Relaxed point defects in W2TeI2 (Cmcm)

Each is one defect in a periodic cell, named by the atoms that it adds and removes. Nearby atoms may have rearranged, and its site needn't be the most stable one. Unless it was free, the lattice is the bulk crystal's, which may come from another functional.

I in place of one W atom (I25Te12W23, charge +1), loosely relaxed in r2SCAN+rVV10:
60
Lattice="9.262 -3.6174 0 0 0 13.4424 -9.262 -10.8522 0" pbc="T T T"
I 3.072 -5.054 0.439
W -0.131 -12.858 0.696
I -6.482 -9.007 0.72
W 0.238 -5.498 0.724
I -2.964 -12.85 0.794
I -2.612 -5.448 0.959
I 1.529 -7.822 1.101
W 7.911 -4.293 1.193
W 1.349 -0.534 1.169
W -1.174 -7.819 1.359
Te 0.144 -2.904 1.747
Te 0.006 -10.351 1.771
Te -0.038 -13.791 3.332
I -6.026 -12.074 3.346
I -3.138 -8.506 3.346
I 6.039 -5.055 3.327
Te 0.081 -6.433 3.534
I 3.428 -8.673 3.9
Te -0.03 -10.076 4.994
Te -0.01 -2.892 4.958
W 7.889 -4.195 5.448
W 1.31 -0.54 5.479
W -1.373 -7.75 5.58
W 1.331 -7.764 5.592
I -2.898 -12.693 5.848
I -6.487 -9.004 5.914
W -0.062 -12.769 5.96
I -2.895 -5.429 6.031
I 2.78 -5.376 6.008
W -0.072 -5.507 6.095
W -0.043 -1.682 7.433
W -0.053 -8.911 7.515
I 6.374 -5.428 7.469
I 2.795 -1.759 7.535
I -2.909 -9.017 7.563
I 2.766 -9.016 7.694
W -7.986 -10.264 7.934
W 7.848 -3.065 7.907
W -1.396 -6.659 8.041
W 1.28 -6.629 8.033
Te -0.101 -11.579 8.466
Te -0.074 -4.293 8.589
I -6.107 -9.445 10.037
I 3.214 -5.778 9.994
Te -0.053 -0.709 10.048
Te -0.078 -7.948 10.135
I 5.938 -2.404 10.052
I -3.189 -5.953 10.256
Te -0.174 -11.613 11.636
Te 0.039 -4.392 11.699
I 2.827 -9.249 11.865
W -7.99 -10.242 12.148
W 1.455 -6.663 12.064
W 7.836 -3.148 12.179
W -1.242 -6.714 12.314
I 2.866 -1.62 12.498
I 6.497 -5.604 12.575
W 0.085 -9.033 12.681
W 0.045 -1.7 12.655
I -2.732 -9.038 12.84

I in place of one W atom (I25Te12W23, charge -1), loosely relaxed in r2SCAN+rVV10:
60
Lattice="9.262 -3.6174 0 0 0 13.4424 -9.262 -10.8522 0" pbc="T T T"
I 3.248 -4.851 0.23
I -2.975 -12.847 0.837
W -0.151 -12.773 0.778
I -6.555 -8.904 0.826
W 0.275 -5.944 0.753
I -2.957 -5.471 0.789
I 2.263 -7.865 0.923
W -7.929 -11.351 1.216
W -1.429 -7.79 1.236
W 7.937 -4.281 1.218
Te 0.142 -2.991 1.658
Te -0.163 -10.172 1.84
I 6.057 -5.07 3.349
Te -0.049 -13.78 3.376
I -6.021 -12.048 3.363
I -3.263 -8.508 3.462
Te 0.082 -6.599 3.473
I 3.427 -8.824 3.967
Te 0.038 -2.891 4.938
Te -0.075 -10.112 5.049
W 7.903 -4.209 5.479
W 1.326 -0.528 5.504
W -1.368 -7.764 5.578
W 1.332 -7.829 5.593
I -2.906 -12.716 5.899
I -6.487 -8.994 5.949
I 2.826 -5.443 5.946
W -0.068 -12.776 6.02
W -0.008 -5.532 6.046
I -2.824 -5.394 5.988
W -0.009 -1.699 7.437
W -0.057 -8.931 7.548
I 6.406 -5.478 7.495
I 2.835 -1.753 7.549
I -2.906 -8.978 7.595
I 2.765 -9.062 7.665
W 7.854 -3.106 7.947
W -7.978 -10.274 7.966
W 1.317 -6.658 8.009
W -1.34 -6.626 8.021
Te -0.125 -11.608 8.529
Te 0.015 -4.299 8.577
I 3.285 -5.801 9.907
I -6.121 -9.416 10.06
I -3.119 -5.803 10.103
I 5.946 -2.421 10.092
Te -0.021 -0.688 10.083
Te -0.081 -7.972 10.152
I 2.87 -9.328 11.539
Te -0.209 -11.484 11.787
Te 0.119 -4.452 11.844
W 1.552 -6.714 12.011
W -8.007 -10.154 12.22
W 7.862 -3.104 12.235
W -1.325 -6.708 12.265
I 2.892 -1.5 12.536
I 6.578 -5.592 12.572
I -3.032 -8.942 12.656
W 0.086 -1.68 12.674
W 0.102 -8.805 12.913

I in place of one W atom (I25Te12W23, charge -3), loosely relaxed in r2SCAN+rVV10:
60
Lattice="9.262 -3.6174 0 0 0 13.4424 -9.262 -10.8522 0" pbc="T T T"
I 2.686 -8.266 0.453
I -6.527 -9.007 0.748
W -0.011 -5.496 0.735
W -0.174 -12.727 0.754
I -3.019 -12.637 0.827
I -2.928 -5.491 0.855
I 2.756 -4.846 0.855
W -1.32 -7.82 1.243
W 1.212 -0.492 1.237
W 7.778 -4.127 1.262
Te 0.012 -10.191 1.836
Te -0.134 -2.828 1.771
Te 0.236 -6.665 3.336
I 3.161 -1.265 3.337
Te -0.084 -13.704 3.387
I 5.926 -4.892 3.419
I -3.172 -8.586 3.473
I 3.535 -8.845 3.962
Te -0.04 -2.885 4.955
Te 0.068 -10.122 5.059
W -1.242 -7.786 5.55
W 7.874 -4.158 5.495
W 1.286 -0.55 5.477
W 1.457 -7.829 5.575
I -2.87 -12.623 5.925
I -2.733 -5.439 5.947
I 2.912 -5.425 5.922
W -0.023 -12.763 6.031
I -6.433 -9.068 5.962
W 0.085 -5.56 5.992
I 2.8 -1.861 7.444
W -0.048 -1.705 7.435
W 0.078 -8.916 7.548
I 6.381 -5.427 7.534
I -2.769 -9.012 7.603
I 2.882 -9.005 7.645
W -1.385 -13.904 7.96
W -7.958 -10.35 7.958
W -1.222 -6.64 7.995
W 1.422 -6.639 8.01
Te 0.037 -11.612 8.54
Te 0.086 -4.3 8.502
I -3.332 -13.131 10.048
I -6.046 -9.851 10.018
I -3.098 -5.898 9.999
Te -0.128 -0.7 10.089
Te 0.121 -7.876 10.174
I 3.305 -5.819 10.155
I 2.863 -10.065 11.032
Te -0.144 -4.242 11.7
Te -0.156 -11.512 11.758
W -1.498 -13.866 12.243
W -8.074 -10.242 12.207
W -1.325 -6.649 12.257
W 1.347 -6.404 12.365
I -2.867 -8.972 12.647
I 2.693 -1.689 12.619
I 6.271 -5.392 12.694
W -0.151 -1.632 12.742
W 0.161 -8.74 12.968

I in place of one W atom (I25Te12W23, charge -5), loosely relaxed in r2SCAN+rVV10:
60
Lattice="9.262 -3.6174 0 0 0 13.4424 -9.262 -10.8522 0" pbc="T T T"
W 0.849 -6.31 0.526
I 3.308 -7.621 0.586
W -0.183 -12.666 0.733
I -6.567 -8.98 0.711
I -3.019 -12.525 0.844
I -2.824 -5.474 0.779
W -1.191 -7.7 1.166
W -8.121 -11.287 1.283
W 7.731 -4.044 1.313
Te 0.29 -10.024 1.656
I 2.733 -4.421 1.734
Te -0.255 -2.748 1.775
Te -0.139 -13.632 3.401
I -6.11 -11.897 3.398
I -3.179 -8.493 3.352
Te 0.191 -6.586 3.39
I 5.932 -4.88 3.501
I 3.425 -8.942 3.963
Te -0.105 -10.141 4.923
Te 0.038 -2.864 4.947
W -8.005 -11.34 5.516
W 1.339 -7.882 5.534
W -1.328 -7.743 5.465
W 7.868 -4.185 5.511
I 2.874 -5.51 5.927
I -2.763 -5.346 5.857
W -0.122 -12.751 6.046
I -2.96 -12.679 5.962
I -6.548 -8.968 6.019
W 0.052 -5.545 5.993
W -0.106 -8.963 7.437
I -2.969 -8.925 7.484
I 6.389 -5.506 7.522
I 2.783 -1.795 7.497
W -0.051 -1.728 7.455
I 2.716 -9.157 7.641
W -1.334 -6.612 7.92
W -8.053 -10.318 7.997
W 1.323 -6.747 7.971
W 7.809 -3.112 7.984
Te -0.149 -11.612 8.525
Te 0.102 -4.354 8.567
I 3.387 -6.049 9.882
Te -0.22 -8.012 9.984
I -6.148 -9.703 10.057
I -3.042 -5.658 10.054
I 5.817 -2.401 10.058
Te -0.183 -0.774 10.124
I 2.84 -9.866 11.276
Te -0.279 -11.589 11.675
W 1.598 -7.364 11.898
Te 0.367 -4.39 12.042
W -8.134 -10.256 12.215
W -1.149 -6.65 12.229
W 7.704 -3.049 12.264
W 0.041 -8.927 12.647
I -3.073 -8.801 12.691
I 2.693 -1.662 12.728
I 6.238 -5.403 12.775
W -0.194 -1.656 12.804

I in place of one W atom (I25Te12W23, charge -7), loosely relaxed in r2SCAN+rVV10:
60
Lattice="9.262 -3.6174 0 0 0 13.4424 -9.262 -10.8522 0" pbc="T T T"
W -0.17 -12.673 0.635
I -6.575 -8.923 0.61
I -2.923 -12.635 0.81
W -0.108 -5.501 0.918
I 3.524 -3.985 0.954
W -7.983 -11.27 1.112
W 7.864 -4.157 1.213
W -1.308 -7.868 1.319
I 3.453 -7.379 1.255
I -2.915 -5.563 1.592
Te 0.11 -10.176 1.67
Te 0.061 -2.789 1.719
Te -0.04 -13.738 3.314
I -6.021 -11.91 3.352
I -3.273 -8.83 3.388
Te 0.333 -6.764 3.372
I 6.073 -5.08 3.386
I 3.359 -9.395 4.138
Te -0.136 -10.252 4.906
Te 0.134 -2.966 4.904
W -1.339 -7.852 5.366
W 7.923 -4.305 5.419
W 1.286 -0.557 5.482
W 1.344 -8.045 5.571
I -2.69 -5.419 5.606
I -2.991 -12.837 5.825
W 0.077 -5.668 5.904
I 2.926 -5.681 5.886
W -0.154 -12.826 5.975
I -6.592 -9.017 5.985
I -3.033 -9.038 7.375
W -0.191 -9.03 7.417
I 6.395 -5.627 7.412
W -0.037 -1.805 7.392
I 2.798 -1.81 7.529
I 2.59 -9.261 7.819
W -1.414 -6.7 7.789
W -8.094 -10.336 7.948
W 7.766 -3.216 7.882
W 1.261 -6.815 7.955
Te -0.291 -11.687 8.482
Te 0.003 -4.426 8.451
I -3.411 -5.723 9.539
I -6.239 -9.387 9.933
Te -0.225 -7.975 9.905
I 3.251 -5.924 9.889
I 5.779 -2.539 9.996
Te -0.192 -0.787 10.021
Te -0.399 -11.511 11.685
I 2.67 -9.613 11.765
Te -0.073 -4.363 11.821
W -8.16 -10.16 12.059
W 7.735 -3.099 12.174
W -0.756 -7.091 12.426
I 2.759 -1.448 12.372
I -3.08 -8.737 12.666
I 6.393 -5.556 12.698
W -0.072 -1.647 12.674
W 1.811 -5.806 13.163
W 0.984 -8.117 13.441

I in place of one W atom (I25Te12W23, charge -2, atomic moments summing to 0.8 μB), loosely relaxed in r2SCAN+rVV10:
60
Lattice="9.262 -3.6174 0 0 0 13.4424 -9.262 -10.8522 0" pbc="T T T"
I 2.711 -8.318 0.386
W -0.149 -12.725 0.758
I -2.992 -12.626 0.836
I -6.527 -9.003 0.763
W -0.028 -5.506 0.756
I -2.9 -5.492 0.851
I 2.726 -4.908 0.87
W -1.325 -7.805 1.244
W 1.218 -0.499 1.25
W 7.789 -4.124 1.27
Te -0.001 -10.132 1.801
Te -0.138 -2.831 1.782
I 3.158 -1.27 3.341
Te -0.082 -13.699 3.389
I -3.17 -8.56 3.448
Te 0.214 -6.639 3.351
I 5.929 -4.88 3.418
I 3.529 -8.81 3.934
Te 0.063 -10.114 5.037
Te -0.045 -2.88 4.963
W -1.252 -7.778 5.549
W 7.874 -4.15 5.503
W 1.286 -0.545 5.483
W 1.449 -7.814 5.566
I -2.868 -12.618 5.933
I 2.898 -5.412 5.938
W -0.021 -12.757 6.032
I -6.433 -9.061 5.967
W 0.068 -5.551 6.005
I -2.751 -5.439 5.966
I 2.796 -1.854 7.45
W -0.048 -1.697 7.444
W 0.076 -8.912 7.534
I 6.382 -5.416 7.541
I -2.774 -9.011 7.597
I 2.882 -8.99 7.617
W -1.382 -13.895 7.968
W -7.954 -10.344 7.965
W -1.241 -6.644 8.004
W 1.416 -6.637 8.009
Te 0.044 -11.601 8.537
Te 0.074 -4.301 8.518
I -6.039 -9.868 10.041
I -3.101 -5.892 10.034
I -3.319 -13.133 10.063
Te -0.123 -0.7 10.097
Te 0.107 -7.881 10.173
I 3.289 -5.835 10.172
I 2.823 -10.068 10.966
Te -0.137 -11.53 11.747
Te -0.116 -4.258 11.711
W -8.058 -10.251 12.215
W -1.486 -13.868 12.251
W -1.316 -6.661 12.257
W 1.347 -6.441 12.348
I -2.855 -8.989 12.64
I 2.701 -1.71 12.649
I 6.281 -5.391 12.699
W -0.141 -1.636 12.746
W 0.165 -8.789 12.886

I in place of one W atom (I25Te12W23, charge -4, atomic moments summing to 0.8 μB), relaxed in r2SCAN+rVV10:
60
Lattice="9.262 -3.6174 0 0 0 13.4424 -9.262 -10.8522 0" pbc="T T T"
I 3.378 -7.438 0.496
W 0.83 -6.322 0.604
W -0.162 -12.673 0.73
I -6.531 -9.001 0.715
I -2.998 -12.539 0.832
I -2.851 -5.534 0.807
W -1.188 -7.745 1.177
W -8.105 -11.299 1.275
W 7.745 -4.054 1.292
Te 0.349 -10.027 1.628
Te -0.261 -2.75 1.765
I 2.664 -4.411 1.867
I -3.172 -8.537 3.345
Te -0.134 -13.642 3.391
I -6.102 -11.889 3.392
Te 0.168 -6.599 3.415
I 5.946 -4.885 3.482
I 3.408 -8.877 3.918
Te -0.1 -10.142 4.912
Te 0.049 -2.869 4.949
W -7.996 -11.339 5.513
W 1.334 -7.881 5.543
W -1.34 -7.759 5.464
W 7.875 -4.19 5.502
I -2.778 -5.361 5.849
W -0.121 -12.753 6.036
I -2.958 -12.69 5.951
I -6.549 -8.96 6.003
W 0.037 -5.552 6.004
I 2.858 -5.508 5.956
W -0.112 -8.967 7.433
I -2.978 -8.942 7.464
I 6.399 -5.513 7.507
I 2.79 -1.777 7.511
W -0.042 -1.723 7.452
I 2.714 -9.159 7.662
W -1.367 -6.626 7.92
W -8.046 -10.303 7.99
W 1.305 -6.746 7.982
W 7.811 -3.115 7.974
Te -0.162 -11.609 8.514
Te 0.063 -4.358 8.582
I 3.396 -6.067 9.878
Te -0.259 -8.009 9.979
I -6.15 -9.614 10.067
I -3.112 -5.705 10.097
I 5.829 -2.413 10.056
Te -0.158 -0.77 10.117
I 2.661 -9.735 11.408
Te -0.278 -11.602 11.669
W 1.551 -7.167 11.83
Te 0.405 -4.489 12.066
W -8.111 -10.253 12.211
W -1.169 -6.681 12.256
W 7.725 -3.061 12.25
W 0.055 -8.932 12.624
I -2.969 -8.896 12.663
I 6.292 -5.43 12.738
I 2.713 -1.677 12.715
W -0.156 -1.661 12.785

I in place of one W atom (I25Te12W23, charge -6, atomic moments summing to 0.8 μB), loosely relaxed in r2SCAN+rVV10:
60
Lattice="9.262 -3.6174 0 0 0 13.4424 -9.262 -10.8522 0" pbc="T T T"
W -0.17 -12.691 0.643
I -6.573 -8.925 0.609
I -2.925 -12.654 0.819
W -0.099 -5.491 0.897
I 3.532 -4.024 0.987
W -7.98 -11.276 1.114
I 3.428 -7.435 1.204
W 7.866 -4.172 1.215
W -1.306 -7.852 1.332
Te 0.127 -10.153 1.643
I -2.901 -5.547 1.6
Te 0.068 -2.795 1.724
Te -0.045 -13.74 3.318
I -6.021 -11.902 3.345
I -3.255 -8.821 3.385
Te 0.351 -6.736 3.366
I 6.076 -5.091 3.389
I 3.36 -9.382 4.13
Te -0.132 -10.246 4.906
Te 0.136 -2.958 4.908
W -1.336 -7.844 5.37
W 7.918 -4.299 5.421
W 1.291 -0.547 5.481
W 1.347 -8.036 5.571
I -2.696 -5.414 5.619
I -2.99 -12.836 5.827
W 0.072 -5.66 5.905
I 2.922 -5.67 5.903
W -0.152 -12.824 5.98
I -6.588 -9.008 5.989
I -3.026 -9.031 7.37
W -0.188 -9.023 7.418
I 6.396 -5.622 7.412
W -0.035 -1.797 7.391
I 2.799 -1.8 7.526
I 2.598 -9.243 7.808
W -1.414 -6.698 7.794
W -8.089 -10.331 7.948
W 7.766 -3.211 7.884
W 1.255 -6.807 7.96
Te -0.001 -4.418 8.447
Te -0.287 -11.683 8.485
I -3.407 -5.738 9.578
I -6.238 -9.398 9.944
Te -0.231 -7.977 9.911
I 3.241 -5.928 9.911
I 5.78 -2.55 10.001
Te -0.189 -0.781 10.024
Te -0.411 -11.535 11.686
I 2.612 -9.616 11.721
Te -0.042 -4.377 11.792
W -8.159 -10.173 12.066
W 7.732 -3.115 12.179
W -0.831 -7.046 12.404
I 2.757 -1.47 12.384
I -3.035 -8.772 12.696
I 6.396 -5.569 12.7
W -0.07 -1.664 12.674
W 1.831 -5.789 13.153
W 0.946 -8.099 13.397

I in place of one Te atom (I25Te11W24, charge -1), relaxed in r2SCAN+rVV10:
60
Lattice="9.262 -3.6174 0 0 0 13.4424 -9.262 -10.8522 0" pbc="T T T"
W -0.039 -12.641 0.544
I -2.889 -12.577 0.693
I -6.445 -8.941 0.685
W -0.021 -5.47 0.727
I -2.858 -5.364 0.801
I 2.815 -5.379 0.803
W -7.97 -11.261 1.14
W 7.905 -4.039 1.139
W -1.361 -7.73 1.219
W 1.308 -7.741 1.22
Te -0.04 -10.059 1.748
Te -0.024 -2.769 1.762
I -0.041 -13.436 3.089
I -3.259 -8.517 3.336
I 3.217 -8.536 3.334
I -6.147 -11.992 3.357
Te -0.011 -6.493 3.358
I 6.104 -4.792 3.363
Te -0.025 -10.192 4.961
Te 0 -2.956 5.019
W -1.348 -7.827 5.474
W 1.322 -7.838 5.481
W 7.972 -4.251 5.655
W 1.268 -0.622 5.659
I -2.854 -5.467 5.918
I 2.852 -5.495 5.945
I -2.868 -12.771 5.99
I -6.445 -9.126 6.001
W -0.005 -5.591 6.016
W -0.022 -12.94 6.057
W -0.021 -9.001 7.424
I -2.865 -9.087 7.492
I 2.822 -9.101 7.516
W -0.014 -1.784 7.575
I 6.383 -5.512 7.73
I 2.845 -1.876 7.741
W -1.364 -6.737 7.947
W 1.33 -6.748 7.955
W -7.935 -10.339 8.07
W 7.884 -3.115 8.064
Te -0.033 -11.602 8.478
Te -0.006 -4.439 8.512
I -3.298 -13.121 10.077
I -6.007 -9.477 10.077
Te -0.029 -7.958 10.073
I 3.21 -5.963 10.088
I -3.262 -5.945 10.066
Te -0.026 -0.761 10.11
Te -0.043 -11.509 11.549
Te -0.018 -4.299 11.685
W -1.384 -13.853 12.102
W -7.946 -10.227 12.102
W -1.356 -6.63 12.206
W 1.303 -6.639 12.211
I -2.867 -8.979 12.631
I 2.802 -8.999 12.628
I 6.39 -5.364 12.615
I 2.807 -1.735 12.618
W -0.033 -8.895 12.705
W -0.03 -1.633 12.69

I in place of one Te atom (I25Te11W24, charge -3), loosely relaxed in r2SCAN+rVV10:
60
Lattice="9.262 -3.6174 0 0 0 13.4424 -9.262 -10.8522 0" pbc="T T T"
W -0.028 -12.763 0.669
I 2.896 -5.624 0.72
I -2.873 -12.797 0.846
W 0.05 -5.456 0.782
I -6.542 -8.913 0.914
W 1.165 -7.857 1.159
I -2.792 -5.1 1.185
W 7.998 -4.207 1.24
W -7.863 -11.349 1.261
W -1.498 -7.571 1.397
Te -0.34 -10.1 1.6
Te 0.183 -2.843 1.79
I 3.16 -8.753 3.175
Te 0.115 -6.496 3.342
Te 0.047 -13.733 3.386
I -5.9 -12.032 3.385
I 6.136 -4.995 3.394
I -3.33 -8.45 3.483
Te -0.016 -10.186 4.818
Te 0.181 -2.897 4.96
W 1.405 -7.876 5.341
W -1.276 -7.802 5.41
W -7.827 -11.38 5.516
W 8.052 -4.217 5.497
I 2.998 -5.552 5.789
I -2.772 -12.741 5.928
W 0.125 -5.578 5.924
I -2.721 -5.402 5.855
I -6.367 -9.019 5.972
W 0.061 -12.768 6.056
W 0.089 -9.017 7.31
I 2.922 -9.158 7.364
W 0.135 -1.744 7.45
I -2.771 -9.055 7.463
I 6.559 -5.562 7.486
I 2.977 -1.767 7.551
W 1.448 -6.814 7.807
W -1.216 -6.727 7.871
W -7.86 -10.303 7.987
W 7.993 -3.154 7.963
Te 0.206 -4.43 8.437
Te 0.018 -11.636 8.58
Te 0.027 -8.027 9.856
I 5.9 -2.766 9.929
I 3.26 -6.149 10.045
I -3.129 -5.88 9.976
Te 0.084 -0.726 10.097
I -6.092 -9.365 10.174
I -1.739 -10.84 11.313
Te 0.036 -4.28 11.678
W -1.212 -13.858 12.244
W 1.082 -6.744 12.181
W -7.982 -10.217 12.283
W -1.505 -6.415 12.404
I 2.332 -9.258 12.452
W -0.526 -8.683 12.667
I 6.479 -5.508 12.689
I 2.932 -1.78 12.688
W 0.075 -1.691 12.744
I -3.432 -8.314 12.998

I in place of one Te atom (I25Te11W24, charge -2, atomic moments summing to 0.9 μB), loosely relaxed in r2SCAN+rVV10:
60
Lattice="9.262 -3.6174 0 0 0 13.4424 -9.262 -10.8522 0" pbc="T T T"
W 0.018 -12.796 0.696
I 2.913 -5.633 0.693
W 0.071 -5.479 0.728
I -2.836 -12.816 0.893
I -6.48 -8.953 0.918
I -2.767 -5.147 1.039
W 1.201 -7.864 1.131
W 8.02 -4.237 1.25
W -7.832 -11.385 1.27
W -1.457 -7.599 1.296
Te -0.284 -10.103 1.594
Te 0.195 -2.882 1.786
I 3.148 -8.725 3.224
Te 0.09 -6.517 3.335
Te 0.06 -13.756 3.387
I -5.893 -12.056 3.404
I -3.308 -8.405 3.419
I 6.137 -5.038 3.384
Te -0.055 -10.163 4.865
Te 0.182 -2.901 4.963
W 1.355 -7.864 5.409
W -1.317 -7.78 5.441
W -7.828 -11.38 5.519
W 8.038 -4.227 5.492
I -2.767 -5.383 5.846
I -2.797 -12.761 5.913
W 0.082 -5.565 5.948
I 2.947 -5.549 5.868
W 0.04 -12.778 6.038
I -6.389 -9 5.953
W 0.004 -8.985 7.375
I 2.837 -9.141 7.453
I -2.842 -9.011 7.483
I 6.543 -5.548 7.486
W 0.123 -1.73 7.452
I 2.961 -1.752 7.567
W 1.377 -6.78 7.879
W -1.302 -6.667 7.895
W -7.875 -10.286 7.98
W 7.971 -3.148 7.956
Te 0.149 -4.394 8.444
Te -0.018 -11.625 8.547
I 5.883 -2.757 9.922
Te -0.122 -7.934 9.972
I -3.198 -5.744 9.973
I 3.239 -6.136 10.057
Te 0.079 -0.704 10.099
I -6.11 -9.347 10.169
I -1.613 -10.949 11.347
Te 0.102 -4.285 11.657
W 1.206 -6.729 12.147
W -1.182 -13.858 12.272
W -7.949 -10.237 12.299
W -1.445 -6.431 12.294
I 2.416 -9.266 12.443
W -0.415 -8.762 12.634
I 6.508 -5.508 12.675
I 2.957 -1.798 12.692
W 0.1 -1.705 12.742
I -3.353 -8.366 12.87

I in place of one Te atom (I49Te23W48, charge +1), relaxed in r2SCAN+rVV10:
120
Lattice="0 -14.4696 0 0 -7.2348 13.4424 -18.524 0 0" pbc="T T T"
W -0.004 -12.757 0.728
W -9.262 -9.149 0.721
W -0.007 -5.555 0.72
W -9.264 -1.914 0.721
I -15.693 -12.657 0.803
I -2.837 -12.652 0.809
I -12.099 -9.044 0.804
I -6.424 -9.044 0.801
I -2.838 -5.451 0.788
I -15.698 -5.439 0.788
I -12.102 -1.811 0.801
I -6.427 -1.81 0.802
W -17.191 -15.017 1.237
W -1.347 -15.014 1.239
W -10.6 -11.406 1.234
W -7.924 -11.405 1.233
W -17.187 -7.795 1.247
W -1.337 -7.802 1.248
W -10.601 -4.172 1.233
W -7.926 -4.17 1.232
Te -9.261 -13.739 1.767
Te -18.516 -10.122 1.786
Te -9.261 -6.504 1.768
Te -0.007 -2.887 1.755
I -15.301 -15.767 3.348
I -3.237 -15.767 3.353
Te -0.006 -13.739 3.358
I -12.502 -12.15 3.359
I -6.024 -12.149 3.359
Te -9.262 -10.123 3.36
I -15.293 -8.523 3.358
I -3.235 -8.529 3.353
Te -0.002 -6.496 3.355
I -12.504 -4.917 3.357
I -6.023 -4.915 3.355
Te -9.263 -2.888 3.359
Te -0.003 -2.892 4.95
Te -9.262 -13.737 4.958
Te -0.005 -10.118 4.963
Te -9.261 -6.503 4.958
W -17.189 -15.028 5.483
W -1.345 -15.03 5.484
W -10.602 -11.405 5.49
W -7.924 -11.404 5.491
W -17.186 -7.783 5.49
W -1.346 -7.783 5.486
W -10.601 -4.171 5.49
W -7.924 -4.17 5.491
I -12.102 -16.277 5.914
I -6.425 -16.276 5.915
I -15.692 -12.666 5.916
I -2.845 -12.671 5.92
I -12.102 -9.042 5.917
I -6.426 -9.04 5.916
I -15.689 -5.424 5.924
I -2.842 -5.424 5.917
W -9.263 -16.385 5.994
W -0.007 -12.777 5.986
W -9.264 -9.15 5.994
W -0.003 -5.53 5.995
W -0.002 -16.181 7.44
W -9.263 -12.554 7.448
W -0.007 -8.926 7.443
W -9.263 -5.319 7.448
I -15.687 -16.277 7.518
I -2.84 -16.286 7.52
I -12.102 -12.665 7.526
I -6.424 -12.663 7.528
I -15.69 -9.041 7.521
I -2.847 -9.036 7.516
I -12.101 -5.429 7.526
I -6.425 -5.427 7.527
W -17.194 -13.924 7.945
W -1.34 -13.929 7.945
W -10.602 -17.535 7.951
W -7.924 -17.534 7.951
W -10.602 -10.301 7.951
W -7.925 -10.299 7.952
W -17.186 -6.681 7.953
W -1.348 -6.679 7.951
Te -0.009 -11.577 8.448
Te -0.003 -18.82 8.481
Te -9.265 -15.202 8.484
Te -9.265 -7.968 8.484
Te -9.263 -18.815 10.082
I -12.503 -16.787 10.085
I -6.022 -16.786 10.085
Te -0.001 -15.239 10.085
I -15.323 -13.169 10.108
I -3.213 -13.187 10.108
Te -9.263 -11.582 10.083
I -12.502 -9.555 10.084
I -6.022 -9.556 10.084
Te -0.008 -7.958 10.086
I -15.298 -5.938 10.091
I -3.234 -5.929 10.09
Te 0 -18.814 11.672
Te -9.264 -15.201 11.674
I -0.011 -11.579 11.661
Te -9.265 -7.966 11.674
W -10.6 -17.534 12.21
W -7.925 -17.533 12.209
W -17.188 -13.967 12.211
W -1.344 -13.974 12.211
W -10.601 -10.3 12.21
W -7.926 -10.298 12.209
W -17.19 -6.67 12.212
W -1.345 -6.666 12.214
I -12.1 -19.895 12.642
I -6.425 -19.894 12.641
I -12.101 -12.662 12.641
I -6.425 -12.659 12.641
I -15.701 -9.04 12.64
I -2.842 -9.034 12.642
W -9.262 -19.79 12.721
I -15.689 -16.289 12.658
I -2.831 -16.299 12.66
W -18.522 -16.202 12.739
W -9.263 -12.556 12.721
W -0.01 -8.905 12.721
